Relaxed structures from a DFT study of W on Mo's site beside a vacancy of Te in free-standing monolayer 2H-MoTe2

They can include metastable forms and reference structures, such as a clean host or a free molecule. Learned potentials proposed many of the starting structures, and made any amorphous part.

A slab (Mo35Te71W, charge +1, net moment 1 μB), relaxed in HSE06:
107
Lattice="21.0747 0 0 -10.5374 18.2512 0 0 0 20" pbc="T T F"
Te 0 2.041 8.039
Te 3.485 2.067 8.297
Te 17.589 2.066 8.286
Te -1.772 5.024 8.298
Te 1.77 5.021 8.307
Te 5.273 5.075 8.342
Te 15.799 5.077 8.342
Te -0.002 8.102 8.327
Te 7.039 14.197 8.35
Te 10.537 14.19 8.346
Te -8.818 17.245 8.288
Te -5.273 17.24 8.323
Te 5.272 17.241 8.325
Te 8.819 17.247 8.284
Te 7.019 2.04 8.351
Te 10.537 2.037 8.373
Te 14.056 2.043 8.352
Te 8.781 5.078 8.379
Te 12.295 5.077 8.375
Te -3.515 8.101 8.356
Te 3.515 8.101 8.354
Te 7.029 8.113 8.378
Te 10.537 8.115 8.388
Te 14.047 8.115 8.379
Te -5.276 11.15 8.373
Te -1.761 11.149 8.36
Te 1.76 11.147 8.36
Te 5.275 11.15 8.377
Te 8.784 11.155 8.377
Te 12.294 11.154 8.378
Te -7.036 14.198 8.351
Te -3.517 14.194 8.359
Te -0.001 14.194 8.361
Te 3.518 14.197 8.357
Te -1.759 17.245 8.358
Te 1.759 17.243 8.354
W 0 0.209 9.984
Mo -1.588 2.934 9.995
Mo 1.579 2.927 10.007
Mo 3.477 0.036 10.064
Mo 6.999 0.009 10.132
Mo 10.541 -0.001 10.149
Mo 14.068 0.011 10.13
Mo 17.604 0.038 10.06
Mo 5.24 3.056 10.122
Mo 15.845 3.054 10.117
Mo -0.001 6.03 10.071
Mo 17.568 6.048 10.123
Mo 3.51 6.054 10.126
Mo -1.748 9.105 10.136
Mo 1.747 9.099 10.136
Mo 0.001 12.157 10.146
Mo -5.285 15.225 10.133
Mo -1.762 15.217 10.144
Mo 1.761 15.216 10.143
Mo 5.289 15.221 10.131
Mo 8.804 15.24 10.118
Mo 12.27 15.235 10.12
Mo 8.765 3.047 10.157
Mo 12.305 3.048 10.156
Mo 7.007 6.079 10.162
Mo 10.541 6.081 10.172
Mo 14.062 6.081 10.16
Mo -5.259 9.115 10.16
Mo 5.262 9.108 10.16
Mo 8.778 9.132 10.173
Mo 12.294 9.13 10.173
Mo -7.028 12.185 10.159
Mo -3.518 12.166 10.152
Mo 3.512 12.171 10.151
Mo 7.032 12.183 10.158
Mo 10.539 12.179 10.161
Te 17.712 2.034 11.848
Te -1.688 4.926 11.845
Te 1.687 4.928 11.847
Te -8.863 17.375 11.838
Te 8.863 17.378 11.839
Te 3.367 2.034 11.851
Te 6.98 2.029 11.927
Te 10.538 2.028 11.938
Te 14.099 2.033 11.921
Te 5.238 5.052 11.941
Te 15.835 5.051 11.935
Te -0.002 8.039 11.9
Te -3.487 8.069 11.927
Te 3.487 8.072 11.931
Te -1.755 11.135 11.93
Te 1.755 11.133 11.929
Te -5.269 11.155 11.944
Te 5.268 11.155 11.939
Te -7.05 14.241 11.927
Te -3.528 14.209 11.927
Te 0 14.197 11.928
Te 3.529 14.213 11.928
Te 7.052 14.242 11.926
Te 10.536 14.235 11.931
Te -1.775 17.249 11.927
Te 1.777 17.247 11.929
Te -5.33 17.273 11.895
Te 5.331 17.276 11.888
Te 8.77 5.067 11.952
Te 12.308 5.065 11.955
Te 7.015 8.107 11.956
Te 10.537 8.114 11.961
Te 14.062 8.108 11.953
Te 8.781 11.172 11.955
Te 12.296 11.17 11.954

A slab (Mo35Te71W, charge +1, net moment 1 μB), relaxed in HSE06:
107
Lattice="21.0747 0 0 -10.5374 18.2512 0 0 0 20" pbc="T T F"
Te -1.715 5.107 8.119
Te 1.702 5.126 8.111
Te -6.856 14.097 8.129
Te 6.875 14.11 8.121
Te -5.151 17.179 8.142
Te 6.983 2.03 8.219
Te 10.527 2.049 8.206
Te 14.067 2.048 8.219
Te 5.235 5.071 8.21
Te 8.761 5.073 8.221
Te 12.291 5.08 8.218
Te 15.816 5.087 8.204
Te -3.506 8.091 8.219
Te 0 8.135 8.211
Te 3.508 8.097 8.217
Te 7.027 8.112 8.202
Te 10.531 8.125 8.215
Te 14.038 8.117 8.204
Te -5.231 11.111 8.214
Te -1.735 11.142 8.202
Te 1.753 11.145 8.203
Te 5.246 11.118 8.214
Te 8.783 11.183 8.217
Te 12.293 11.184 8.218
Te -3.438 14.163 8.207
Te 0.012 14.185 8.199
Te 3.464 14.177 8.211
Te -8.564 17.166 8.184
Te -1.726 17.246 8.215
Te 5.177 17.206 8.164
Te 8.57 17.175 8.176
Te 1.743 17.252 8.212
Te 3.322 2.064 8.347
Te 17.693 2.075 8.316
Te 10.542 14.345 8.309
Mo 10.548 0.029 9.999
Mo 14.051 -0.001 9.999
Te 0.013 1.248 9.999
Mo 8.761 3.037 10
Mo 12.29 3.046 9.999
Mo 5.24 3.081 10
Mo 15.813 3.101 9.999
Mo -1.49 3.316 10
Mo 1.442 3.356 10
Mo -3.467 6.047 10
Mo -0.011 6.089 10
Mo 3.447 6.061 10
Mo 6.995 6.101 10
Mo 10.528 6.097 9.999
Mo 14.062 6.101 10
Mo -1.752 9.127 10
Mo 1.758 9.129 10
Mo 5.271 9.099 10
Mo 8.77 9.146 9.999
Mo 12.293 9.147 9.999
Mo 15.806 9.092 10
Mo -6.979 12.146 9.999
Mo -3.472 12.14 10
Mo 3.494 12.149 10
Mo 0.01 12.16 10
Mo 6.991 12.163 9.999
Mo 10.536 12.209 9.999
Mo -8.428 15.108 9.999
Mo 8.435 15.12 9.999
Mo -5.189 15.157 10
Mo -1.712 15.202 10
Mo 1.735 15.212 9.999
Mo 5.223 15.186 9.999
W 10.544 16.706 9.999
Mo -6.794 18.152 10
Mo -3.497 18.234 10
Mo 6.851 18.197 9.999
Te 3.322 2.064 11.652
Te 17.693 2.075 11.683
Te 10.542 14.344 11.689
Te 6.983 2.03 11.781
Te 10.527 2.049 11.793
Te 14.067 2.048 11.78
Te 5.236 5.071 11.79
Te 8.761 5.073 11.778
Te 12.29 5.08 11.78
Te 15.816 5.087 11.795
Te -3.506 8.091 11.78
Te 0 8.135 11.789
Te 3.508 8.098 11.783
Te 7.027 8.112 11.797
Te 10.531 8.126 11.783
Te 14.038 8.117 11.795
Te -5.232 11.111 11.785
Te -1.735 11.142 11.798
Te 1.753 11.145 11.797
Te 5.246 11.118 11.785
Te 8.784 11.184 11.781
Te 12.293 11.184 11.781
Te -3.438 14.164 11.792
Te 0.012 14.185 11.8
Te 3.464 14.177 11.788
Te -8.565 17.166 11.815
Te -1.726 17.246 11.784
Te 5.177 17.206 11.835
Te 8.57 17.175 11.823
Te 1.744 17.252 11.787
Te -1.715 5.107 11.881
Te 1.702 5.126 11.889
Te -6.856 14.097 11.87
Te 6.876 14.11 11.877
Te -5.151 17.179 11.857

A slab (Mo35Te71W), relaxed in HSE06:
107
Lattice="21.0747 0 0 -10.5374 18.2512 0 0 0 20" pbc="T T F"
Te 0 2.041 8.043
Te 7.018 2.04 8.35
Te 14.056 2.04 8.35
Te 3.487 2.064 8.284
Te 17.588 2.064 8.284
Te -1.77 5.022 8.292
Te 1.771 5.023 8.291
Te 5.275 5.077 8.34
Te 15.8 5.077 8.34
Te 0 8.101 8.327
Te -7.036 14.197 8.349
Te 7.036 14.196 8.349
Te 10.537 14.19 8.342
Te -8.82 17.246 8.285
Te -5.272 17.242 8.321
Te 5.272 17.241 8.321
Te 8.82 17.245 8.284
Te 10.537 2.036 8.367
Te 8.783 5.076 8.374
Te 12.292 5.076 8.374
Te -3.516 8.1 8.352
Te 3.517 8.1 8.351
Te 7.028 8.113 8.375
Te 10.538 8.114 8.381
Te 14.047 8.113 8.375
Te -1.759 11.148 8.357
Te 1.759 11.148 8.357
Te -5.274 11.15 8.369
Te 5.275 11.15 8.369
Te 8.783 11.152 8.375
Te 12.292 11.153 8.375
Te -3.518 14.194 8.356
Te 0 14.195 8.355
Te 3.518 14.194 8.356
Te -1.757 17.243 8.354
Te 1.757 17.243 8.354
W 0 0.205 9.986
Mo -1.593 2.936 9.993
Mo 1.593 2.937 9.992
Mo 3.472 0.036 10.057
Mo 7.004 0.008 10.126
Mo 10.537 0.005 10.144
Mo 14.071 0.008 10.126
Mo 17.603 0.036 10.057
Mo 5.23 3.054 10.114
Mo 15.844 3.054 10.114
Mo 0 6.022 10.063
Mo 3.502 6.046 10.116
Mo 17.574 6.046 10.117
Mo -1.751 9.102 10.13
Mo 1.752 9.102 10.13
Mo -3.515 12.166 10.146
Mo 0 12.162 10.14
Mo 3.515 12.166 10.146
Mo -5.287 15.226 10.127
Mo -1.76 15.213 10.139
Mo 1.76 15.213 10.139
Mo 5.287 15.226 10.127
Mo 8.804 15.237 10.114
Mo 12.271 15.237 10.114
Mo 8.77 3.044 10.151
Mo 12.304 3.043 10.151
Mo 7.014 6.079 10.155
Mo 10.537 6.087 10.166
Mo 14.061 6.079 10.155
Mo -5.261 9.116 10.154
Mo 5.261 9.116 10.154
Mo 8.781 9.127 10.167
Mo 12.294 9.127 10.167
Mo -7.03 12.181 10.153
Mo 7.03 12.18 10.153
Mo 10.537 12.181 10.155
Te 3.365 2.034 11.843
Te 17.709 2.033 11.843
Te -1.686 4.927 11.841
Te 1.686 4.928 11.841
Te -8.861 17.373 11.836
Te 8.861 17.373 11.836
Te 6.977 2.031 11.915
Te 10.537 2.028 11.934
Te 14.098 2.031 11.915
Te 5.238 5.053 11.927
Te 8.771 5.065 11.945
Te 12.304 5.065 11.945
Te 15.837 5.053 11.927
Te 0 8.036 11.889
Te -3.489 8.068 11.919
Te 3.489 8.068 11.919
Te 7.014 8.107 11.946
Te 14.061 8.107 11.946
Te -1.754 11.133 11.921
Te 1.754 11.133 11.921
Te -5.267 11.155 11.935
Te 5.268 11.155 11.936
Te 8.781 11.168 11.946
Te 12.294 11.169 11.946
Te -7.05 14.24 11.918
Te -3.529 14.209 11.919
Te 0 14.196 11.924
Te 3.529 14.209 11.919
Te 7.05 14.239 11.918
Te 10.537 14.234 11.924
Te -1.774 17.246 11.919
Te 1.774 17.246 11.919
Te -5.33 17.276 11.886
Te 5.33 17.276 11.886
Te 10.538 8.114 11.957

A slab (Mo35Te71W, net moment 2 μB), relaxed in HSE06:
107
Lattice="21.0747 0 0 -10.5374 18.2512 0 0 0 20" pbc="T T F"
Te 3.626 2.015 8.138
Te 17.47 2.004 8.145
Te -1.767 5.02 8.132
Te 6.88 14.144 8.128
Te -6.889 14.156 8.129
Te 7.079 2.029 8.211
Te 10.539 2.039 8.222
Te 14.009 2.035 8.212
Te 1.77 5.015 8.16
Te 8.79 5.096 8.205
Te 12.283 5.096 8.207
Te -3.512 8.095 8.196
Te 3.51 8.106 8.183
Te 7.038 8.139 8.205
Te 14.032 8.14 8.206
Te 10.534 8.16 8.235
Te -5.246 11.135 8.239
Te -1.74 11.108 8.197
Te 1.739 11.113 8.197
Te 5.242 11.13 8.239
Te 8.788 11.232 8.215
Te 12.282 11.233 8.217
Te -3.446 14.16 8.203
Te 0.001 14.155 8.22
Te 3.444 14.159 8.2
Te -5.148 17.201 8.212
Te -1.711 17.221 8.195
Te 1.721 17.223 8.199
Te 5.147 17.194 8.207
Te -8.587 17.289 8.194
Te 8.561 17.261 8.178
Te 5.265 5.089 8.272
Te 15.802 5.09 8.252
Te 0.005 8.018 8.283
Te 10.536 14.43 8.323
Mo 17.359 0.047 10
Mo 3.714 0.058 10
Te 0.009 1.505 9.998
Mo 5.317 2.999 10.002
Mo 15.774 3.02 10.001
Mo 2.047 3.107 10.002
Mo 8.798 3.074 10.002
Mo 12.285 3.07 10.002
Mo 19.037 3.143 10.001
Mo -0.016 5.891 10.002
Mo -3.457 6.093 10.002
Mo 3.438 6.133 10.003
Mo 7.068 6.13 10.002
Mo 10.537 6.105 10.002
Mo 14.016 6.124 10.002
Mo -1.791 9.105 10.003
Mo 1.801 9.112 10.003
Mo 5.257 9.085 10.002
Mo 15.81 9.089 10.002
Mo 8.766 9.199 10.002
Mo 12.303 9.196 10.001
Mo -3.456 12.147 10.002
Mo -0.001 12.112 10.003
Mo -7.01 12.205 10.001
Mo 3.457 12.151 10.002
Mo 7.004 12.199 10.001
Mo 10.533 12.268 10
Mo -5.196 15.144 10.001
Mo 5.191 15.147 10
Mo -8.439 15.218 9.999
Mo -1.729 15.202 10.002
Mo 1.736 15.2 10.002
Mo 8.427 15.208 9.999
W 10.524 16.838 9.998
Mo -3.417 18.238 10.001
Mo 0.005 18.24 10.002
Mo 3.441 18.243 10.001
Te 5.265 5.088 11.732
Te 0.005 8.018 11.722
Te 10.536 14.43 11.675
Te 7.079 2.028 11.793
Te 10.54 2.039 11.782
Te 14.009 2.034 11.791
Te 1.77 5.013 11.845
Te 8.79 5.096 11.8
Te 12.283 5.096 11.797
Te 15.802 5.089 11.752
Te -3.513 8.095 11.808
Te 3.51 8.106 11.822
Te 7.039 8.14 11.799
Te 14.032 8.14 11.798
Te 10.534 8.16 11.769
Te -5.247 11.136 11.764
Te -1.741 11.109 11.807
Te 1.74 11.114 11.808
Te 5.243 11.131 11.765
Te 8.789 11.233 11.786
Te 12.281 11.235 11.784
Te -3.447 14.161 11.8
Te 0.001 14.156 11.784
Te 3.446 14.159 11.803
Te -5.149 17.201 11.79
Te -1.712 17.221 11.808
Te 1.722 17.224 11.804
Te 5.148 17.194 11.794
Te -8.589 17.289 11.804
Te 8.563 17.262 11.819
Te 3.625 2.013 11.864
Te 17.471 2.003 11.857
Te -1.767 5.018 11.871
Te 6.881 14.146 11.872
Te -6.89 14.157 11.871

A slab (Mo35Te71W, charge -1, net moment 1 μB), relaxed in HSE06:
107
Lattice="21.0747 0 0 -10.5374 18.2512 0 0 0 20" pbc="T T F"
Te 0 2.07 8.057
Te 3.539 2.036 8.235
Te 17.536 2.036 8.234
Te 7.031 2.033 8.338
Te 14.043 2.032 8.337
Te -1.767 5.053 8.28
Te 1.766 5.05 8.283
Te 5.276 5.075 8.326
Te 15.798 5.075 8.325
Te -3.515 8.111 8.341
Te 0 8.116 8.312
Te 3.515 8.111 8.342
Te -7.037 14.202 8.344
Te -3.513 14.192 8.347
Te 0 14.193 8.346
Te 3.514 14.192 8.348
Te 7.037 14.202 8.344
Te 10.537 14.2 8.338
Te -5.259 17.229 8.308
Te -1.752 17.236 8.341
Te 1.753 17.236 8.341
Te 5.261 17.23 8.309
Te -8.817 17.257 8.289
Te 8.819 17.258 8.292
Te 10.537 2.031 8.351
Te 8.784 5.074 8.36
Te 12.289 5.074 8.359
Te 7.026 8.116 8.368
Te 10.537 8.117 8.371
Te 14.048 8.116 8.367
Te -5.275 11.156 8.361
Te -1.758 11.153 8.351
Te 1.759 11.153 8.351
Te 5.275 11.156 8.362
Te 8.783 11.159 8.37
Te 12.291 11.158 8.37
Mo 3.502 0.026 10.05
Mo 17.574 0.027 10.05
W 0.004 0.223 9.992
Mo 1.703 2.909 9.952
Mo 19.371 2.915 9.951
Mo 10.538 0.001 10.132
Mo 5.24 3.041 10.094
Mo 8.778 3.041 10.137
Mo 12.296 3.04 10.137
Mo 15.833 3.041 10.093
Mo -0.001 6.069 10.064
Mo 3.514 6.061 10.099
Mo 7.019 6.075 10.139
Mo 14.055 6.075 10.139
Mo 17.56 6.06 10.098
Mo -5.261 9.125 10.144
Mo -1.747 9.112 10.122
Mo 1.747 9.112 10.123
Mo 5.26 9.125 10.144
Mo -7.028 12.184 10.146
Mo -3.514 12.168 10.139
Mo 0 12.168 10.135
Mo 3.514 12.168 10.139
Mo 7.028 12.184 10.147
Mo 10.538 12.188 10.149
Mo -5.277 15.221 10.119
Mo -1.756 15.211 10.131
Mo 1.756 15.211 10.131
Mo 5.278 15.222 10.12
Mo 8.802 15.238 10.11
Mo 12.272 15.24 10.11
Mo -3.522 18.249 10.114
Mo 3.523 18.249 10.114
Mo 10.537 6.086 10.152
Mo 8.782 9.13 10.157
Mo 12.292 9.13 10.157
Te 17.672 2.019 11.849
Te -1.705 4.92 11.801
Te 1.704 4.918 11.8
Te -8.85 17.385 11.828
Te 8.854 17.385 11.825
Te 3.403 2.017 11.851
Te 6.983 2.028 11.896
Te 10.537 2.025 11.922
Te 14.091 2.028 11.896
Te 5.238 5.047 11.904
Te 15.836 5.047 11.903
Te 8.772 5.062 11.93
Te 12.303 5.062 11.93
Te -3.489 8.071 11.907
Te 0 8.057 11.895
Te 3.489 8.071 11.907
Te 7.012 8.104 11.93
Te 10.537 8.113 11.943
Te 14.062 8.104 11.93
Te -1.754 11.138 11.915
Te 1.754 11.138 11.915
Te -5.267 11.158 11.928
Te 5.267 11.158 11.928
Te 8.781 11.171 11.935
Te 12.295 11.17 11.936
Te -7.047 14.243 11.91
Te -3.523 14.207 11.913
Te 0 14.197 11.918
Te 3.524 14.208 11.913
Te 7.047 14.243 11.911
Te 10.538 14.242 11.919
Te -1.769 17.244 11.91
Te 1.77 17.244 11.91
Te -5.313 17.266 11.879
Te 5.314 17.267 11.879

A slab (Mo35Te71W, charge -2), relaxed in HSE06:
107
Lattice="21.0747 0 0 -10.5374 18.2512 0 0 0 20" pbc="T T F"
Te -0.002 2.097 8.028
Te 3.579 2.027 8.226
Te 17.496 2.03 8.227
Te -1.778 5.018 8.322
Te 1.773 5.007 8.332
Te 5.284 5.077 8.344
Te 15.788 5.079 8.341
Te 0 8.091 8.331
Te -5.239 17.22 8.318
Te 5.243 17.221 8.318
Te -8.818 17.292 8.346
Te 7.039 2.032 8.367
Te 10.537 2.03 8.377
Te 14.034 2.032 8.366
Te 8.787 5.077 8.388
Te 12.285 5.078 8.388
Te -3.517 8.107 8.364
Te 3.515 8.104 8.364
Te 7.027 8.121 8.403
Te 10.536 8.128 8.404
Te 14.045 8.122 8.401
Te -1.757 11.14 8.377
Te 1.757 11.139 8.378
Te -5.276 11.158 8.39
Te 5.275 11.157 8.391
Te 8.785 11.176 8.406
Te 12.288 11.176 8.406
Te -7.035 14.214 8.371
Te -3.507 14.183 8.374
Te 0.001 14.182 8.369
Te 3.509 14.184 8.374
Te 7.036 14.215 8.371
Te 10.537 14.231 8.375
Te -1.744 17.228 8.362
Te 1.746 17.229 8.362
Te 8.826 17.297 8.35
Mo 1.749 2.803 9.948
Mo 19.325 2.827 9.943
W 0.013 0.343 10.04
Mo 3.565 0.047 10.064
Mo 17.514 0.05 10.064
Mo 5.241 3.044 10.114
Mo 15.831 3.047 10.112
Mo -0.006 6.053 10.085
Mo 3.532 6.058 10.121
Mo 17.54 6.059 10.119
Mo -1.743 9.097 10.145
Mo 1.743 9.096 10.146
Mo -5.265 15.221 10.143
Mo 5.267 15.223 10.143
Mo -8.789 15.252 10.14
Mo 8.791 15.253 10.14
Mo -3.51 18.236 10.134
Mo 3.512 18.237 10.134
Mo 8.786 3.043 10.164
Mo 12.289 3.043 10.163
Mo 7.022 6.072 10.168
Mo 10.536 6.092 10.182
Mo 14.05 6.074 10.166
Mo -5.256 9.127 10.171
Mo 5.253 9.126 10.172
Mo 8.782 9.141 10.189
Mo 12.291 9.141 10.188
Mo -7.022 12.194 10.176
Mo -3.51 12.161 10.165
Mo 0 12.159 10.159
Mo 3.511 12.161 10.166
Mo 7.021 12.195 10.177
Mo 10.537 12.211 10.183
Mo -1.749 15.204 10.154
Mo 1.75 15.205 10.154
Mo 0.001 18.248 10.156
Te -1.717 4.867 11.782
Te 1.71 4.859 11.776
Te -8.832 17.428 11.838
Te 8.842 17.434 11.832
Te 3.421 1.999 11.9
Te 6.984 2.023 11.912
Te 10.538 2.021 11.948
Te 14.091 2.024 11.912
Te 17.656 2.007 11.893
Te 5.24 5.043 11.931
Te 15.831 5.045 11.929
Te -0.001 8.032 11.918
Te -3.486 8.063 11.932
Te 3.484 8.062 11.935
Te -1.751 11.123 11.937
Te 1.751 11.123 11.937
Te -3.516 14.202 11.936
Te 0.001 14.187 11.943
Te 3.518 14.203 11.936
Te -7.039 14.256 11.94
Te 7.04 14.257 11.941
Te 10.538 14.277 11.948
Te -1.764 17.237 11.934
Te 1.766 17.238 11.934
Te -5.295 17.264 11.906
Te 5.299 17.267 11.905
Te 8.773 5.063 11.958
Te 12.3 5.063 11.957
Te 7.01 8.107 11.955
Te 10.537 8.121 11.972
Te 14.063 8.108 11.954
Te -5.265 11.159 11.955
Te 5.264 11.159 11.956
Te 8.779 11.187 11.964
Te 12.295 11.187 11.964

A slab (Mo35Te71W, charge -2), relaxed in HSE06:
107
Lattice="21.0747 0 0 -10.5374 18.2512 0 0 0 20" pbc="T T F"
Te 0.031 2.078 8.033
Te 3.562 2.046 8.233
Te 17.517 2.015 8.239
Te 1.793 5.083 8.258
Te 5.297 5.087 8.322
Te -0.004 8.105 8.317
Te -5.267 17.231 8.314
Te 5.226 17.213 8.312
Te 8.771 17.243 8.285
Te 7.038 2.032 8.353
Te 10.539 2.03 8.37
Te 14.043 2.03 8.363
Te -1.747 4.959 8.37
Te 8.798 5.076 8.38
Te 12.301 5.074 8.386
Te 15.813 5.063 8.357
Te -3.507 8.09 8.366
Te 3.522 8.12 8.352
Te 7.038 8.124 8.384
Te 10.549 8.122 8.399
Te 14.059 8.11 8.406
Te -1.765 11.141 8.376
Te 1.75 11.149 8.36
Te -5.275 11.151 8.39
Te 5.273 11.158 8.374
Te 8.789 11.166 8.392
Te 12.295 11.168 8.405
Te -7.041 14.212 8.366
Te -3.524 14.19 8.374
Te -0.013 14.186 8.36
Te 3.495 14.182 8.357
Te 7.028 14.199 8.361
Te 10.537 14.217 8.365
Te -1.76 17.232 8.357
Te 1.734 17.228 8.353
Te -8.862 17.304 8.362
Mo 1.732 2.978 9.907
W 20.897 0.281 10.013
Mo 19.364 2.71 9.986
Mo 17.522 0.01 10.056
Mo 3.538 0.062 10.061
Mo 15.841 3.026 10.119
Mo 5.252 3.061 10.097
Mo 0.061 6.07 10.071
Mo 3.532 6.063 10.099
Mo 17.562 6.05 10.13
Mo -1.743 9.094 10.144
Mo 1.74 9.112 10.13
Mo -0.002 12.163 10.15
Mo -5.285 15.233 10.142
Mo -1.76 15.208 10.149
Mo 1.742 15.203 10.143
Mo 5.253 15.21 10.129
Mo 8.783 15.247 10.127
Mo 12.274 15.239 10.134
Mo -3.528 18.242 10.127
Mo -0.009 18.248 10.148
Mo 3.501 18.234 10.127
Mo 8.784 3.039 10.154
Mo 12.294 3.038 10.16
Mo 7.029 6.083 10.151
Mo 10.547 6.088 10.177
Mo 14.066 6.061 10.171
Mo -5.245 9.12 10.175
Mo 5.265 9.13 10.156
Mo 8.788 9.137 10.178
Mo 12.299 9.132 10.187
Mo -7.02 12.194 10.176
Mo -3.517 12.163 10.164
Mo 3.505 12.162 10.15
Mo 7.023 12.182 10.163
Mo 10.531 12.201 10.175
Te 3.388 2.055 11.84
Te -1.66 4.834 11.757
Te 1.732 4.92 11.814
Te -8.905 17.446 11.785
Te 6.977 2.029 11.904
Te 10.534 2.02 11.941
Te 14.088 2.014 11.912
Te 17.648 1.962 11.913
Te 15.853 5.03 11.935
Te 5.249 5.055 11.912
Te 8.775 5.063 11.945
Te 0.01 8.04 11.909
Te -3.473 8.055 11.939
Te 3.489 8.07 11.91
Te 7.015 8.109 11.944
Te -1.752 11.126 11.931
Te 1.749 11.129 11.927
Te 5.261 11.157 11.942
Te -3.53 14.211 11.931
Te -0.008 14.19 11.935
Te 3.508 14.197 11.925
Te 7.031 14.242 11.921
Te -7.049 14.259 11.941
Te 10.531 14.265 11.939
Te -1.779 17.243 11.926
Te 1.753 17.234 11.926
Te 5.282 17.249 11.892
Te -5.321 17.28 11.902
Te 8.78 17.378 11.877
Te 12.307 5.057 11.957
Te 10.541 8.116 11.967
Te 14.072 8.099 11.955
Te -5.264 11.156 11.957
Te 8.777 11.179 11.957
Te 12.295 11.182 11.958

A slab (Mo35Te71W, charge +2), relaxed in rev-vdW-DF2:
107
Lattice="21.2289 0 0 -10.6145 18.3848 0 0 0 20" pbc="T T F"
Te -1.73 5.128 8.097
Te 1.731 5.129 8.097
Te -6.93 14.21 8.087
Te 6.93 14.21 8.087
Te -8.65 17.297 8.141
Te -5.22 17.333 8.148
Te 5.221 17.333 8.149
Te 8.651 17.297 8.142
Te 7.053 2.063 8.191
Te 10.614 2.069 8.181
Te 14.176 2.063 8.191
Te 5.291 5.122 8.184
Te 8.839 5.117 8.194
Te 12.39 5.117 8.194
Te 15.939 5.122 8.183
Te -3.533 8.152 8.191
Te 0 8.171 8.196
Te 3.534 8.153 8.191
Te 7.083 8.174 8.178
Te 10.615 8.187 8.195
Te 14.146 8.174 8.178
Te -5.282 11.198 8.194
Te -1.758 11.222 8.181
Te 1.758 11.222 8.181
Te 5.282 11.198 8.195
Te 8.845 11.261 8.19
Te 12.384 11.261 8.19
Te -3.488 14.283 8.192
Te 0 14.293 8.178
Te 3.488 14.283 8.192
Te -1.751 17.382 8.191
Te 1.752 17.382 8.191
Te 3.409 2.079 8.291
Te 17.819 2.078 8.29
Te 10.615 14.432 8.296
Mo 7.077 0.006 10
Mo 10.615 0.037 10
Mo 14.152 0.006 10
Te 0.001 1.24 9.999
Mo 5.296 3.114 10
Mo 8.839 3.069 10
Mo 12.39 3.069 10
Mo 15.934 3.114 10
Mo -1.525 3.316 10
Mo 1.521 3.319 10
Mo -3.483 6.097 10
Mo 0 6.089 10
Mo 3.483 6.097 10.001
Mo 7.06 6.146 10
Mo 10.615 6.141 10
Mo 14.17 6.146 10
Mo -1.772 9.185 10
Mo 1.772 9.185 10.001
Mo 5.309 9.159 10
Mo 8.836 9.215 10
Mo 12.394 9.215 10
Mo 15.921 9.159 10
Mo -3.514 12.237 10
Mo 0 12.25 10
Mo 3.515 12.237 10
Mo -7.047 12.256 10
Mo 7.048 12.256 10
Mo 10.615 12.281 10
Mo -8.485 15.22 10
Mo 8.485 15.22 10
Mo -5.274 15.296 10
Mo -1.74 15.327 10
Mo 1.74 15.328 10
Mo 5.275 15.296 10
W 10.614 16.809 10
Mo -6.928 18.317 10
Mo 6.929 18.318 10
Te 3.409 2.078 11.709
Te 17.819 2.078 11.71
Te 10.615 14.432 11.704
Te 7.053 2.063 11.81
Te 10.615 2.069 11.82
Te 14.176 2.063 11.81
Te 5.291 5.122 11.817
Te 8.839 5.117 11.807
Te 12.39 5.117 11.807
Te 15.939 5.122 11.817
Te -3.533 8.152 11.809
Te 0 8.171 11.805
Te 3.534 8.153 11.809
Te 7.084 8.174 11.823
Te 10.615 8.187 11.805
Te 14.146 8.174 11.822
Te -5.282 11.198 11.806
Te -1.758 11.222 11.819
Te 1.759 11.222 11.82
Te 5.282 11.198 11.806
Te 8.845 11.262 11.81
Te 12.384 11.262 11.81
Te -3.488 14.283 11.809
Te 0 14.293 11.823
Te 3.488 14.283 11.809
Te -1.751 17.382 11.81
Te 1.752 17.382 11.81
Te -1.73 5.128 11.903
Te 1.731 5.129 11.904
Te -6.93 14.21 11.913
Te 6.931 14.21 11.913
Te -8.65 17.297 11.859
Te -5.22 17.332 11.852
Te 5.221 17.333 11.851
Te 8.651 17.297 11.858
